Relaxed point defects in MoC (P-6m2)

Each is one defect in a periodic cell, named by the atoms that it adds and removes. Nearby atoms may have rearranged, and its site needn't be the most stable one. Unless it was free, the lattice is the bulk crystal's, which may come from another functional.

Cu in place of one Mo atom (C32CuMo31), relaxed in r2SCAN:
64
Lattice="-7.2782 2.5213 -5.6348 1.4556 7.5638 -5.6348 7.2782 -2.5213 -5.6348" pbc="T T T"
Mo 1.455 7.563 -14.147
C 1.461 4.2 -12.659
C 4.365 4.209 -12.673
C 0.015 6.732 -12.693
C 2.9 6.733 -12.695
Mo -1.438 2.515 -11.27
Mo 1.441 2.518 -11.27
Mo -2.908 5.045 -11.27
Mo 0.006 5.048 -11.27
Mo 2.905 5.047 -11.27
Mo 5.829 5.031 -11.27
Mo -4.363 7.582 -11.27
Mo -1.448 7.566 -11.27
C 2.911 1.681 -9.868
C -1.46 4.201 -9.867
C 1.461 4.2 -9.881
C 4.365 4.209 -9.866
C -2.914 6.72 -9.867
C -0.001 1.77 -9.817
C 7.194 4.153 -9.821
C 0.015 6.732 -9.846
C 2.9 6.733 -9.844
C -4.29 9.199 -9.817
Mo 2.909 0.001 -8.455
Mo 5.825 0.004 -8.451
Mo -1.453 2.525 -8.453
Mo 1.456 2.519 -8.455
Mo 4.367 2.522 -8.451
Mo 7.276 2.524 -8.454
Mo -2.911 5.043 -8.454
Mo -0.003 5.045 -8.451
Mo 2.916 5.043 -8.451
Mo 5.824 5.039 -8.454
Mo -4.362 7.564 -8.453
Mo -1.455 7.56 -8.451
Mo -4.369 2.523 -8.45
Mo -5.822 5.04 -8.45
Mo 1.455 7.563 -8.392
C 7.277 -0.751 -7.088
C 0.002 1.666 -7.061
C -0.085 6.675 -7.083
C 2.988 6.678 -7.088
C 4.364 -0.838 -7.035
C -2.91 1.687 -7.024
C 2.911 1.681 -7.036
C 5.818 1.68 -7.037
C -4.367 4.202 -7.036
C -1.451 4.197 -7.038
C 1.456 4.198 -7.035
C 4.364 4.199 -7.037
Mo 0.001 0 -5.635
Mo 2.906 0.005 -5.635
Mo -4.377 2.511 -5.635
Mo -1.455 2.513 -5.635
Mo 1.457 2.514 -5.635
Mo -2.91 5.043 -5.635
Mo -0.007 5.054 -5.635
Cu 1.451 7.561 -5.635
C 4.364 -0.838 -4.234
C -2.91 1.687 -4.246
C 0.002 1.666 -4.209
C 2.911 1.681 -4.234
C -1.451 4.197 -4.231
C 1.456 4.198 -4.234

Cu in place of one C atom (C31CuMo32), relaxed in r2SCAN:
64
Lattice="-7.2782 2.5213 -5.6348 1.4556 7.5638 -5.6348 7.2782 -2.5213 -5.6348" pbc="T T T"
C 2.89 6.726 -15.494
Mo -1.447 7.569 -14.086
Mo 1.445 7.476 -14.004
C 1.476 4.222 -12.699
C -0.009 6.696 -12.652
C 2.918 6.714 -12.657
Mo 1.556 2.579 -11.353
Mo 4.387 2.533 -11.267
Mo 0.005 5.024 -11.263
Mo 5.831 5.047 -11.267
Mo -2.905 5.054 -11.266
Mo 2.932 5.054 -11.267
Mo -4.353 7.563 -11.266
Mo -1.455 7.564 -11.26
Cu 0.031 1.698 -9.86
C 2.921 1.71 -9.859
C -1.464 4.183 -9.859
C 1.486 4.195 -9.859
C 4.387 4.213 -9.859
C 7.29 4.19 -9.859
C -2.905 6.727 -9.859
C 0.002 6.71 -9.859
C 2.91 6.727 -9.859
Mo 2.898 0.013 -8.456
Mo 4.387 2.533 -8.452
Mo 7.278 2.51 -8.456
Mo 0.005 5.024 -8.456
Mo -2.905 5.054 -8.453
Mo 2.932 5.054 -8.452
Mo -4.353 7.563 -8.453
Mo -1.456 7.564 -8.459
Mo -1.537 2.556 -8.369
Mo 1.556 2.579 -8.366
C 4.339 -0.835 -7.067
C 5.818 1.691 -7.062
C -4.34 4.21 -7.064
C -0.009 6.696 -7.067
C 2.918 6.714 -7.062
C 7.278 -0.841 -7.035
C -2.939 1.686 -7.017
C 0 1.681 -7.05
C 2.939 1.689 -7.02
C -1.46 4.212 -7.023
C 1.476 4.222 -7.02
C 4.381 4.21 -7.038
C -2.897 6.732 -7.046
Mo 5.742 0.035 -5.715
Mo 1.445 7.475 -5.715
Mo -0.003 0.001 -5.621
Mo 2.902 0.005 -5.628
Mo -4.38 2.535 -5.628
Mo -1.456 2.518 -5.621
Mo 1.457 2.522 -5.62
Mo 0 5.031 -5.628
C 4.362 -0.825 -4.225
C -2.922 1.689 -4.225
C -0.003 1.679 -4.225
C 2.916 1.692 -4.225
C -1.454 4.199 -4.225
C 1.468 4.2 -4.225
Mo -0.003 0.001 -2.828
Mo 2.902 0.005 -2.821
Mo -1.456 2.518 -2.828
Mo 1.457 2.522 -2.829
